Relaxed structures from a DFT study of H at the coincidence interface of Mo(110) with Ru(0001)

They can include metastable forms and reference structures, such as a clean host or a free molecule. Learned potentials proposed many of the starting structures, and made any amorphous part.

A periodic cell (HMo90Ru64), relaxed in r2SCAN with the first 31 atoms held:
155
Lattice="-5.4571 -7.7175 0 11.8238 -2.5725 0 -0.0549 -0.0776 21.9907" pbc="T T T"
Ru -0.762 -8.306 18.39
Ru -5.352 -7.652 18.4
Ru 6.519 -7.525 18.443
Ru 1.784 -7.045 18.424
Ru 4.373 -6.079 18.427
Ru -0.421 -5.485 18.424
Ru 6.842 -4.699 18.4
Ru 9.372 -3.754 18.443
Ru 4.514 -3.25 18.439
Ru -0.374 -2.723 18.427
Ru 2.247 -1.646 18.439
Ru 4.053 -8.742 18.524
Ru -2.884 -6.584 18.488
Ru 9.046 -6.485 18.524
Ru 7.026 -2.016 18.488
Ru 2.083 -4.283 18.559
Mo -3.232 -7.916 20.695
Mo 2.267 -7.928 20.73
Mo 4.991 -7.882 20.741
Mo 7.729 -7.918 20.704
Mo -0.415 -7.815 20.73
Mo 1.317 -5.367 20.724
Mo 6.768 -5.431 20.709
Mo -1.415 -5.324 20.73
Mo 4.039 -5.251 20.724
Mo 9.545 -5.314 20.741
Mo 0.518 -2.761 20.724
Mo 5.887 -2.788 20.695
Mo 11.262 -2.821 20.709
Mo 3.181 -2.73 20.727
Mo 8.598 -2.744 20.704
Mo 1.396 -9.109 0.945
Mo 6.848 -9.117 0.949
Mo -2.247 -6.533 0.946
Mo 5.037 -3.959 0.948
Mo 7.754 -3.97 0.949
Mo 1.397 -1.382 0.95
Mo 4.131 -1.379 0.949
Mo 4.12 -9.114 0.955
Mo 0.491 -6.527 0.976
Mo 3.211 -6.527 0.962
Mo 5.941 -6.541 0.962
Mo 8.666 -6.539 0.955
Mo -0.417 -3.962 0.961
Mo 2.308 -3.954 0.967
Mo 10.485 -3.966 0.961
Mo -3.148 -7.814 3.179
Mo -0.421 -7.809 3.175
Mo 2.306 -7.812 3.177
Mo 5.031 -7.813 3.177
Mo 7.762 -7.816 3.177
Mo -1.333 -5.238 3.177
Mo 1.398 -5.237 3.184
Mo 4.127 -5.236 3.179
Mo 6.85 -5.243 3.17
Mo 9.582 -5.243 3.178
Mo 0.49 -2.664 3.18
Mo 3.218 -2.663 3.177
Mo 5.941 -2.666 3.178
Mo 8.668 -2.67 3.174
Mo 11.399 -2.671 3.17
Mo 1.394 -9.088 5.398
Mo 4.126 -9.088 5.394
Mo 6.857 -9.093 5.397
Mo -2.238 -6.517 5.402
Mo 0.488 -6.514 5.405
Mo 3.217 -6.512 5.408
Mo 5.943 -6.518 5.404
Mo 8.675 -6.519 5.397
Mo -0.417 -3.941 5.409
Mo 2.311 -3.941 5.413
Mo 5.035 -3.945 5.404
Mo 7.76 -3.945 5.397
Mo 10.492 -3.947 5.402
Mo 1.398 -1.371 5.404
Mo 4.128 -1.369 5.413
Mo -3.146 -7.798 7.636
Mo -0.416 -7.792 7.612
Mo 2.312 -7.793 7.624
Mo 5.034 -7.796 7.612
Mo 7.773 -7.8 7.618
Mo -1.327 -5.215 7.632
Mo 1.402 -5.214 7.633
Mo 4.129 -5.221 7.641
Mo 6.854 -5.232 7.621
Mo 9.583 -5.224 7.609
Mo 5.944 -2.652 7.634
Mo 0.496 -2.648 7.638
Mo 3.223 -2.644 7.64
Mo 8.659 -2.642 7.606
Mo 11.399 -2.649 7.614
Mo 6.864 -9.093 9.832
Mo 5.975 -6.601 9.849
Mo 0.463 -6.544 9.829
Mo 8.698 -6.49 9.844
Mo 7.738 -3.931 9.821
Mo 10.402 -3.877 9.795
Mo 1.42 -9.127 9.859
Mo 4.131 -9.027 9.85
Mo -2.284 -6.502 9.864
Mo 3.224 -6.447 9.868
Mo 5.016 -3.954 9.881
Mo -0.353 -3.895 9.869
Mo 2.306 -3.94 9.891
Mo 1.398 -1.388 9.879
Mo 4.189 -1.274 9.851
H -1.842 -2.824 11.099
Ru 8.068 -7.774 12.027
Ru 1.16 -5.603 12.044
Ru 8.632 -2.367 12.01
Ru 5.665 -8.888 12.144
Ru 0.816 -8.322 12.148
Ru -3.878 -7.841 12.106
Ru -1.294 -6.847 12.149
Ru 3.641 -4.599 12.135
Ru 6.186 -3.386 12.107
Ru 1.287 -2.929 12.143
Ru 3.741 -1.944 12.145
Ru 3.373 -7.36 12.159
Ru 5.849 -6.026 12.2
Ru 8.349 -5.006 12.16
Ru -1.224 -4.161 12.202
Ru -0.79 -1.329 12.182
Ru -0.737 -8.286 14.235
Ru -5.448 -7.707 14.246
Ru 6.56 -7.559 14.242
Ru 1.798 -7.081 14.234
Ru -2.937 -6.591 14.242
Ru -0.438 -5.517 14.246
Ru 9.338 -3.727 14.241
Ru 7.046 -2.076 14.24
Ru 4.068 -8.752 14.281
Ru 9.03 -6.478 14.286
Ru 4.288 -6.012 14.262
Ru 6.832 -4.807 14.261
Ru 2.049 -4.342 14.272
Ru 4.545 -3.285 14.252
Ru -0.266 -2.789 14.269
Ru 2.21 -1.633 14.252
Ru 5.647 -8.847 16.34
Ru 0.871 -8.368 16.332
Ru -3.834 -7.885 16.3
Ru 8.137 -7.761 16.32
Ru -1.361 -6.795 16.332
Ru 5.913 -6.098 16.343
Ru 1.149 -5.619 16.302
Ru 8.423 -5.017 16.344
Ru 3.626 -4.567 16.34
Ru 6.118 -3.344 16.302
Ru 1.307 -2.927 16.34
Ru 8.614 -2.309 16.318
Ru 3.807 -1.849 16.309
Ru -0.902 -1.278 16.34
Ru 3.368 -7.297 16.35
Ru -1.182 -4.081 16.351

A periodic cell (HMo90Ru64), relaxed in r2SCAN with the first 31 atoms held:
155
Lattice="-5.4571 -7.7175 0 11.8238 -2.5725 0 -0.0549 -0.0776 21.9907" pbc="T T T"
Ru -0.762 -8.306 18.39
Ru -5.352 -7.652 18.4
Ru 6.519 -7.525 18.443
Ru 1.784 -7.045 18.424
Ru 4.373 -6.079 18.427
Ru -0.421 -5.485 18.424
Ru 6.842 -4.699 18.4
Ru 9.372 -3.754 18.443
Ru 4.514 -3.25 18.439
Ru -0.374 -2.723 18.427
Ru 2.247 -1.646 18.439
Ru 4.053 -8.742 18.524
Ru -2.884 -6.584 18.488
Ru 9.046 -6.485 18.524
Ru 7.026 -2.016 18.488
Ru 2.083 -4.283 18.559
Mo -3.232 -7.916 20.695
Mo 2.267 -7.928 20.73
Mo 4.991 -7.882 20.741
Mo 7.729 -7.918 20.704
Mo -0.415 -7.815 20.73
Mo 1.317 -5.367 20.724
Mo 6.768 -5.431 20.709
Mo -1.415 -5.324 20.73
Mo 4.039 -5.251 20.724
Mo 9.545 -5.314 20.741
Mo 0.518 -2.761 20.724
Mo 5.887 -2.788 20.695
Mo 11.262 -2.821 20.709
Mo 3.181 -2.73 20.727
Mo 8.598 -2.744 20.704
Mo 1.395 -9.114 0.946
Mo 6.846 -9.122 0.949
Mo -2.249 -6.538 0.945
Mo 5.036 -3.963 0.948
Mo 7.752 -3.974 0.949
Mo 1.395 -1.387 0.949
Mo 4.129 -1.383 0.949
Mo 4.118 -9.119 0.955
Mo 0.489 -6.532 0.977
Mo 3.209 -6.532 0.962
Mo 5.938 -6.545 0.962
Mo 8.663 -6.544 0.955
Mo -0.419 -3.966 0.961
Mo 2.307 -3.959 0.967
Mo 10.483 -3.971 0.961
Mo -3.154 -7.822 3.179
Mo -0.425 -7.817 3.175
Mo 2.304 -7.822 3.178
Mo 5.028 -7.823 3.178
Mo 7.757 -7.825 3.175
Mo 6.846 -5.252 3.171
Mo 9.578 -5.251 3.179
Mo -1.338 -5.247 3.176
Mo 1.394 -5.245 3.183
Mo 4.124 -5.246 3.18
Mo 0.485 -2.672 3.179
Mo 3.214 -2.672 3.177
Mo 5.938 -2.675 3.178
Mo 8.665 -2.68 3.175
Mo 11.394 -2.68 3.17
Mo 1.391 -9.104 5.401
Mo 4.121 -9.103 5.397
Mo 6.846 -9.106 5.399
Mo -2.247 -6.529 5.399
Mo 0.484 -6.528 5.402
Mo 3.213 -6.526 5.407
Mo 5.937 -6.532 5.406
Mo 8.667 -6.531 5.397
Mo -0.422 -3.955 5.408
Mo 2.306 -3.954 5.411
Mo 5.031 -3.958 5.404
Mo 7.754 -3.959 5.401
Mo 10.486 -3.963 5.404
Mo 1.39 -1.384 5.402
Mo 4.122 -1.382 5.41
Mo -3.165 -7.81 7.625
Mo -0.426 -7.803 7.602
Mo 2.309 -7.812 7.624
Mo 5.027 -7.815 7.616
Mo 7.762 -7.819 7.62
Mo 6.848 -5.25 7.625
Mo -1.339 -5.232 7.623
Mo 1.398 -5.232 7.629
Mo 4.123 -5.237 7.643
Mo 9.576 -5.245 7.614
Mo 0.485 -2.666 7.639
Mo 3.213 -2.658 7.637
Mo 5.937 -2.668 7.634
Mo 8.664 -2.671 7.616
Mo 11.388 -2.673 7.624
Mo 1.432 -9.148 9.832
Mo 6.845 -9.12 9.834
Mo 0.458 -6.554 9.816
Mo 7.744 -3.967 9.83
Mo 4.134 -1.255 9.806
Mo 4.131 -9.057 9.856
Mo 5.967 -6.622 9.854
Mo -2.302 -6.512 9.858
Mo 3.213 -6.466 9.872
Mo 8.701 -6.503 9.858
Mo 2.299 -3.958 9.892
Mo 5.006 -3.98 9.874
Mo 10.387 -3.965 9.851
Mo -0.372 -3.926 9.869
Mo 1.375 -1.407 9.879
H 5.409 -2.053 11.153
Ru 8.081 -7.765 12.027
Ru 1.162 -5.596 12.035
Ru 8.645 -2.37 12.018
Ru -3.874 -7.839 12.106
Ru -1.294 -6.817 12.144
Ru 3.645 -4.603 12.134
Ru 6.221 -3.422 12.141
Ru 1.273 -2.917 12.137
Ru 5.669 -8.883 12.152
Ru 0.826 -8.291 12.151
Ru 3.388 -7.352 12.163
Ru 5.863 -6.019 12.201
Ru 8.386 -5.016 12.154
Ru -1.242 -4.096 12.161
Ru 3.731 -1.932 12.154
Ru -0.794 -1.307 12.189
Ru -0.735 -8.271 14.235
Ru 6.563 -7.554 14.248
Ru 1.8 -7.074 14.227
Ru -2.935 -6.588 14.243
Ru -0.447 -5.489 14.23
Ru 9.342 -3.726 14.245
Ru 7.052 -2.071 14.247
Ru 2.209 -1.628 14.248
Ru 4.071 -8.749 14.284
Ru -5.442 -7.696 14.257
Ru 9.043 -6.476 14.285
Ru 4.294 -6.006 14.262
Ru 6.845 -4.813 14.271
Ru 2.05 -4.336 14.268
Ru 4.545 -3.285 14.257
Ru -0.272 -2.781 14.259
Ru 5.648 -8.843 16.343
Ru 0.872 -8.361 16.332
Ru -3.828 -7.883 16.303
Ru 8.142 -7.759 16.322
Ru -1.358 -6.788 16.328
Ru 5.914 -6.096 16.344
Ru 1.145 -5.616 16.293
Ru 8.428 -5.018 16.345
Ru 3.625 -4.563 16.339
Ru 6.12 -3.342 16.304
Ru 1.308 -2.924 16.338
Ru 8.616 -2.305 16.321
Ru 3.807 -1.846 16.309
Ru -0.899 -1.275 16.34
Ru 3.368 -7.292 16.352
Ru -1.178 -4.077 16.351

A periodic cell (HMo90Ru64), relaxed in r2SCAN with the first 31 atoms held:
155
Lattice="-5.4571 -7.7175 0 11.8238 -2.5725 0 -0.0549 -0.0776 21.9907" pbc="T T T"
Ru -0.762 -8.306 18.39
Ru -5.352 -7.652 18.4
Ru 6.519 -7.525 18.443
Ru 1.784 -7.045 18.424
Ru 4.373 -6.079 18.427
Ru -0.421 -5.485 18.424
Ru 6.842 -4.699 18.4
Ru 9.372 -3.754 18.443
Ru 4.514 -3.25 18.439
Ru -0.374 -2.723 18.427
Ru 2.247 -1.646 18.439
Ru 4.053 -8.742 18.524
Ru -2.884 -6.584 18.488
Ru 9.046 -6.485 18.524
Ru 7.026 -2.016 18.488
Ru 2.083 -4.283 18.559
Mo -3.232 -7.916 20.695
Mo 2.267 -7.928 20.73
Mo 4.991 -7.882 20.741
Mo 7.729 -7.918 20.704
Mo -0.415 -7.815 20.73
Mo 1.317 -5.367 20.724
Mo 6.768 -5.431 20.709
Mo -1.415 -5.324 20.73
Mo 4.039 -5.251 20.724
Mo 9.545 -5.314 20.741
Mo 0.518 -2.761 20.724
Mo 5.887 -2.788 20.695
Mo 11.262 -2.821 20.709
Mo 3.181 -2.73 20.727
Mo 8.598 -2.744 20.704
Mo 1.388 -9.124 0.945
Mo 6.84 -9.131 0.949
Mo -2.255 -6.548 0.945
Mo 5.029 -3.974 0.948
Mo 7.746 -3.985 0.95
Mo 1.388 -1.397 0.95
Mo 4.123 -1.393 0.949
Mo 4.111 -9.13 0.955
Mo 5.932 -6.556 0.962
Mo 8.657 -6.554 0.954
Mo 0.483 -6.542 0.976
Mo 3.203 -6.542 0.961
Mo -0.425 -3.976 0.961
Mo 2.3 -3.969 0.968
Mo 10.477 -3.981 0.961
Mo -3.166 -7.842 3.179
Mo -0.437 -7.837 3.174
Mo 2.291 -7.843 3.176
Mo 5.016 -7.842 3.179
Mo 7.744 -7.844 3.175
Mo -1.351 -5.266 3.176
Mo 1.382 -5.265 3.182
Mo 4.111 -5.266 3.179
Mo 6.835 -5.273 3.17
Mo 9.566 -5.271 3.178
Mo 0.473 -2.691 3.18
Mo 3.201 -2.691 3.176
Mo 5.925 -2.696 3.178
Mo 8.653 -2.7 3.175
Mo 11.382 -2.7 3.171
Mo 1.373 -9.134 5.398
Mo 4.103 -9.133 5.398
Mo 6.83 -9.135 5.403
Mo -2.266 -6.558 5.399
Mo 0.465 -6.557 5.4
Mo 3.193 -6.555 5.407
Mo 5.918 -6.563 5.405
Mo 8.649 -6.559 5.399
Mo -0.442 -3.983 5.407
Mo 2.287 -3.982 5.408
Mo 5.013 -3.989 5.399
Mo 7.737 -3.99 5.402
Mo 10.468 -3.991 5.405
Mo 1.372 -1.412 5.403
Mo 4.103 -1.411 5.409
Mo 2.28 -7.852 7.619
Mo 5.002 -7.854 7.614
Mo 7.738 -7.855 7.624
Mo -3.181 -7.849 7.633
Mo -0.453 -7.844 7.6
Mo -1.361 -5.271 7.623
Mo 1.371 -5.268 7.621
Mo 4.095 -5.278 7.641
Mo 6.822 -5.292 7.627
Mo 9.553 -5.283 7.616
Mo 0.463 -2.701 7.638
Mo 3.191 -2.698 7.634
Mo 5.907 -2.715 7.625
Mo 8.64 -2.71 7.619
Mo 11.364 -2.709 7.628
Mo 1.345 -9.22 9.8
Mo 6.82 -9.161 9.842
Mo 4.12 -9.099 9.846
Mo 0.425 -6.591 9.811
Mo 7.706 -4.02 9.839
Mo 4.143 -1.329 9.844
Mo 5.919 -6.671 9.855
Mo -2.324 -6.56 9.857
Mo 3.165 -6.508 9.859
Mo 8.679 -6.542 9.86
Mo -0.393 -3.972 9.866
Mo 2.274 -4 9.883
Mo 4.98 -4.017 9.875
Mo 10.364 -4.018 9.851
Mo 1.361 -1.44 9.873
H 2.579 -8.55 11.215
Ru 8.086 -7.768 12.031
Ru 1.158 -5.586 12.021
Ru 8.641 -2.399 12.037
Ru 0.807 -8.287 12.132
Ru -3.863 -7.843 12.102
Ru -1.279 -6.808 12.139
Ru 3.662 -4.59 12.126
Ru 6.161 -3.365 12.106
Ru 1.284 -2.906 12.13
Ru 5.682 -8.869 12.161
Ru 3.459 -7.281 12.215
Ru 5.889 -5.993 12.188
Ru 8.403 -5.009 12.159
Ru -1.241 -4.067 12.165
Ru 3.767 -1.915 12.165
Ru -0.782 -1.285 12.18
Ru -0.724 -8.259 14.227
Ru 6.571 -7.541 14.249
Ru 1.804 -7.062 14.23
Ru -2.93 -6.581 14.243
Ru -0.443 -5.475 14.226
Ru 9.35 -3.716 14.246
Ru 7.049 -2.062 14.243
Ru 4.081 -8.745 14.294
Ru -5.435 -7.685 14.258
Ru 9.045 -6.468 14.287
Ru 4.318 -5.979 14.275
Ru 6.849 -4.788 14.261
Ru 2.053 -4.33 14.264
Ru 4.551 -3.269 14.257
Ru -0.263 -2.765 14.255
Ru 2.219 -1.622 14.251
Ru 5.655 -8.838 16.344
Ru 0.876 -8.356 16.33
Ru -3.825 -7.879 16.302
Ru 8.145 -7.754 16.323
Ru -1.353 -6.781 16.328
Ru 5.924 -6.085 16.344
Ru 1.147 -5.609 16.29
Ru 8.429 -5.011 16.344
Ru 3.625 -4.554 16.341
Ru -1.173 -4.07 16.349
Ru 6.123 -3.335 16.303
Ru 1.312 -2.92 16.336
Ru 8.616 -2.301 16.325
Ru 3.813 -1.837 16.31
Ru -0.894 -1.269 16.341
Ru 3.372 -7.282 16.352

A periodic cell (HMo90Ru64), relaxed in r2SCAN with the first 31 atoms held:
155
Lattice="-5.4571 -7.7175 0 11.8238 -2.5725 0 -0.0549 -0.0776 21.9907" pbc="T T T"
Ru -0.762 -8.306 18.39
Ru -5.352 -7.652 18.4
Ru 6.519 -7.525 18.443
Ru 1.784 -7.045 18.424
Ru 4.373 -6.079 18.427
Ru -0.421 -5.485 18.424
Ru 6.842 -4.699 18.4
Ru 9.372 -3.754 18.443
Ru 4.514 -3.25 18.439
Ru -0.374 -2.723 18.427
Ru 2.247 -1.646 18.439
Ru 4.053 -8.742 18.524
Ru -2.884 -6.584 18.488
Ru 9.046 -6.485 18.524
Ru 7.026 -2.016 18.488
Ru 2.083 -4.283 18.559
Mo -3.232 -7.916 20.695
Mo 2.267 -7.928 20.73
Mo 4.991 -7.882 20.741
Mo 7.729 -7.918 20.704
Mo -0.415 -7.815 20.73
Mo 1.317 -5.367 20.724
Mo 6.768 -5.431 20.709
Mo -1.415 -5.324 20.73
Mo 4.039 -5.251 20.724
Mo 9.545 -5.314 20.741
Mo 0.518 -2.761 20.724
Mo 5.887 -2.788 20.695
Mo 11.262 -2.821 20.709
Mo 3.181 -2.73 20.727
Mo 8.598 -2.744 20.704
Mo 1.395 -9.121 0.946
Mo 6.846 -9.129 0.949
Mo -2.249 -6.545 0.945
Mo 5.035 -3.97 0.949
Mo 7.752 -3.982 0.949
Mo 1.395 -1.395 0.95
Mo 4.129 -1.39 0.949
Mo 4.117 -9.127 0.955
Mo 5.938 -6.553 0.961
Mo 8.663 -6.552 0.955
Mo 0.49 -6.539 0.976
Mo 3.209 -6.539 0.962
Mo -0.418 -3.973 0.961
Mo 2.307 -3.966 0.967
Mo 10.483 -3.978 0.961
Mo -3.153 -7.837 3.179
Mo -0.425 -7.831 3.175
Mo 2.303 -7.836 3.177
Mo 5.028 -7.836 3.178
Mo 7.756 -7.839 3.176
Mo -1.338 -5.261 3.176
Mo 1.395 -5.259 3.182
Mo 4.124 -5.259 3.179
Mo 6.846 -5.265 3.17
Mo 9.578 -5.265 3.179
Mo 0.485 -2.686 3.18
Mo 3.215 -2.686 3.177
Mo 5.938 -2.689 3.178
Mo 8.665 -2.693 3.175
Mo 11.393 -2.694 3.17
Mo 1.391 -9.123 5.401
Mo 4.119 -9.124 5.398
Mo 6.848 -9.127 5.401
Mo -2.247 -6.552 5.4
Mo 5.936 -6.554 5.404
Mo 8.667 -6.551 5.396
Mo 0.483 -6.548 5.402
Mo 3.212 -6.546 5.407
Mo -0.422 -3.976 5.407
Mo 2.306 -3.973 5.409
Mo 5.031 -3.978 5.404
Mo 7.753 -3.979 5.401
Mo 10.485 -3.983 5.404
Mo 1.391 -1.404 5.403
Mo 4.124 -1.402 5.411
Mo -3.155 -7.842 7.633
Mo -0.424 -7.833 7.609
Mo 2.303 -7.834 7.621
Mo 5.022 -7.84 7.613
Mo 7.76 -7.849 7.62
Mo -1.338 -5.262 7.624
Mo 1.4 -5.257 7.625
Mo 4.121 -5.261 7.638
Mo 6.846 -5.278 7.626
Mo 9.572 -5.278 7.606
Mo 0.488 -2.694 7.637
Mo 3.216 -2.683 7.638
Mo 5.938 -2.694 7.636
Mo 8.659 -2.696 7.621
Mo 11.388 -2.703 7.619
Mo 4.096 -9.061 9.833
Mo 6.857 -9.149 9.82
Mo 5.957 -6.653 9.847
Mo 0.463 -6.586 9.819
Mo 7.733 -3.996 9.838
Mo 10.381 -4.04 9.825
Mo 4.184 -1.313 9.85
Mo 1.409 -9.175 9.858
Mo -2.3 -6.55 9.86
Mo 3.208 -6.485 9.871
Mo 8.696 -6.536 9.856
Mo -0.37 -3.966 9.864
Mo 2.302 -3.982 9.886
Mo 5.01 -3.996 9.877
Mo 1.399 -1.438 9.879
H 5.368 -10.116 10.93
Ru 8.076 -7.759 12.027
Ru 1.156 -5.592 12.034
Ru 8.597 -2.351 12.047
Ru 0.818 -8.304 12.143
Ru -3.859 -7.842 12.102
Ru -1.287 -6.818 12.142
Ru 3.64 -4.585 12.135
Ru 6.173 -3.361 12.102
Ru 1.277 -2.914 12.136
Ru 5.67 -8.831 12.191
Ru 3.383 -7.342 12.169
Ru 5.855 -5.995 12.183
Ru 8.391 -5.007 12.152
Ru -1.247 -4.07 12.158
Ru 3.741 -1.923 12.155
Ru -0.803 -1.309 12.208
Ru -0.734 -8.266 14.229
Ru 1.797 -7.067 14.231
Ru -2.935 -6.582 14.243
Ru -0.451 -5.479 14.226
Ru 9.334 -3.716 14.25
Ru 7.044 -2.062 14.241
Ru 4.061 -8.736 14.293
Ru -5.433 -7.687 14.264
Ru 6.566 -7.53 14.252
Ru 9.042 -6.467 14.286
Ru 4.295 -5.997 14.259
Ru 6.839 -4.794 14.255
Ru 2.047 -4.331 14.268
Ru 4.546 -3.273 14.251
Ru -0.269 -2.773 14.261
Ru 2.209 -1.622 14.252
Ru 5.649 -8.836 16.344
Ru 0.87 -8.359 16.331
Ru -3.827 -7.88 16.304
Ru 8.142 -7.754 16.324
Ru -1.357 -6.783 16.328
Ru 5.914 -6.085 16.343
Ru 1.142 -5.61 16.293
Ru 8.424 -5.012 16.343
Ru 3.624 -4.558 16.337
Ru -1.179 -4.072 16.35
Ru 6.119 -3.337 16.301
Ru 1.308 -2.921 16.339
Ru 8.611 -2.301 16.326
Ru 3.808 -1.84 16.308
Ru -0.899 -1.27 16.341
Ru 3.366 -7.284 16.352

A periodic cell (HMo90Ru64), relaxed in r2SCAN with the first 31 atoms held:
155
Lattice="-5.4571 -7.7175 0 11.8238 -2.5725 0 -0.0549 -0.0776 21.9907" pbc="T T T"
Ru -0.762 -8.306 18.39
Ru -5.352 -7.652 18.4
Ru 6.519 -7.525 18.443
Ru 1.784 -7.045 18.424
Ru 4.373 -6.079 18.427
Ru -0.421 -5.485 18.424
Ru 6.842 -4.699 18.4
Ru 9.372 -3.754 18.443
Ru 4.514 -3.25 18.439
Ru -0.374 -2.723 18.427
Ru 2.247 -1.646 18.439
Ru 4.053 -8.742 18.524
Ru -2.884 -6.584 18.488
Ru 9.046 -6.485 18.524
Ru 7.026 -2.016 18.488
Ru 2.083 -4.283 18.559
Mo -3.232 -7.916 20.695
Mo 2.267 -7.928 20.73
Mo 4.991 -7.882 20.741
Mo 7.729 -7.918 20.704
Mo -0.415 -7.815 20.73
Mo 1.317 -5.367 20.724
Mo 6.768 -5.431 20.709
Mo -1.415 -5.324 20.73
Mo 4.039 -5.251 20.724
Mo 9.545 -5.314 20.741
Mo 0.518 -2.761 20.724
Mo 5.887 -2.788 20.695
Mo 11.262 -2.821 20.709
Mo 3.181 -2.73 20.727
Mo 8.598 -2.744 20.704
Mo 1.399 -9.121 0.946
Mo 6.85 -9.129 0.949
Mo -2.245 -6.545 0.945
Mo 5.039 -3.971 0.948
Mo 7.756 -3.982 0.949
Mo 1.399 -1.394 0.95
Mo 4.133 -1.39 0.948
Mo 4.122 -9.127 0.955
Mo 5.942 -6.553 0.961
Mo 8.667 -6.552 0.955
Mo 0.494 -6.539 0.976
Mo 3.213 -6.539 0.962
Mo -0.414 -3.973 0.961
Mo 2.311 -3.966 0.967
Mo 10.487 -3.979 0.961
Mo -3.146 -7.837 3.179
Mo -0.417 -7.831 3.175
Mo 2.31 -7.836 3.177
Mo 5.035 -7.837 3.178
Mo 7.765 -7.84 3.175
Mo -1.33 -5.261 3.176
Mo 1.403 -5.26 3.182
Mo 4.131 -5.26 3.179
Mo 6.854 -5.266 3.17
Mo 9.586 -5.265 3.178
Mo 0.493 -2.686 3.179
Mo 3.222 -2.686 3.177
Mo 5.945 -2.689 3.178
Mo 8.673 -2.693 3.176
Mo 11.402 -2.695 3.17
Mo 1.403 -9.124 5.401
Mo 4.131 -9.125 5.396
Mo 6.86 -9.129 5.401
Mo -2.234 -6.552 5.4
Mo 5.949 -6.554 5.403
Mo 8.678 -6.553 5.396
Mo 0.496 -6.55 5.402
Mo 3.223 -6.547 5.407
Mo -0.409 -3.977 5.405
Mo 2.316 -3.973 5.41
Mo 5.043 -3.979 5.404
Mo 7.766 -3.979 5.4
Mo 10.497 -3.983 5.404
Mo 1.403 -1.404 5.403
Mo 4.135 -1.403 5.411
Mo -3.141 -7.843 7.635
Mo -0.409 -7.835 7.609
Mo 2.32 -7.837 7.625
Mo 5.036 -7.845 7.611
Mo 7.778 -7.848 7.617
Mo -1.319 -5.264 7.618
Mo 1.415 -5.258 7.626
Mo 4.134 -5.263 7.635
Mo 6.862 -5.278 7.622
Mo 9.595 -5.272 7.604
Mo 0.502 -2.691 7.639
Mo 3.232 -2.686 7.639
Mo 5.95 -2.694 7.634
Mo 8.673 -2.696 7.623
Mo 11.402 -2.701 7.626
Mo 6.857 -9.161 9.833
Mo 5.953 -6.66 9.816
Mo 0.474 -6.587 9.82
Mo 8.763 -6.542 9.82
Mo 7.756 -3.982 9.823
Mo 10.405 -4.002 9.85
Mo 1.429 -9.177 9.862
Mo 4.138 -9.091 9.857
Mo -2.282 -6.557 9.853
Mo 3.229 -6.491 9.873
Mo -0.35 -3.962 9.864
Mo 2.32 -3.984 9.887
Mo 5.023 -3.999 9.875
Mo 1.406 -1.434 9.882
Mo 4.202 -1.316 9.851
H 7.403 -6.198 11.218
Ru 8.102 -7.802 12.043
Ru 1.145 -5.587 12.035
Ru 8.627 -2.356 12.028
Ru 5.654 -8.863 12.147
Ru 0.805 -8.306 12.143
Ru -3.882 -7.835 12.109
Ru -1.295 -6.81 12.145
Ru 3.629 -4.574 12.144
Ru 6.16 -3.35 12.094
Ru 1.264 -2.914 12.132
Ru 3.367 -7.352 12.169
Ru 5.794 -5.994 12.199
Ru 8.41 -4.971 12.175
Ru -1.237 -4.066 12.16
Ru 3.732 -1.921 12.153
Ru -0.81 -1.285 12.192
Ru -0.742 -8.264 14.23
Ru 6.554 -7.542 14.247
Ru 1.785 -7.067 14.23
Ru -2.94 -6.583 14.244
Ru -0.456 -5.474 14.23
Ru 7.038 -2.062 14.243
Ru 6.377 -10.254 14.259
Ru 4.065 -8.738 14.287
Ru 9.041 -6.469 14.288
Ru 4.273 -5.997 14.268
Ru 6.828 -4.788 14.253
Ru 2.04 -4.329 14.27
Ru 9.337 -3.71 14.253
Ru 4.541 -3.268 14.251
Ru -0.277 -2.766 14.261
Ru 2.201 -1.621 14.253
Ru 5.646 -8.835 16.342
Ru 0.866 -8.36 16.329
Ru -3.832 -7.878 16.305
Ru 8.137 -7.753 16.322
Ru -1.36 -6.782 16.331
Ru 5.909 -6.086 16.34
Ru 1.138 -5.608 16.295
Ru 8.419 -5.011 16.344
Ru 3.62 -4.556 16.34
Ru 10.923 -3.84 16.343
Ru 6.116 -3.338 16.299
Ru 1.303 -2.919 16.338
Ru 8.609 -2.298 16.323
Ru 3.804 -1.839 16.308
Ru 3.362 -7.287 16.353
Ru -1.182 -4.07 16.35
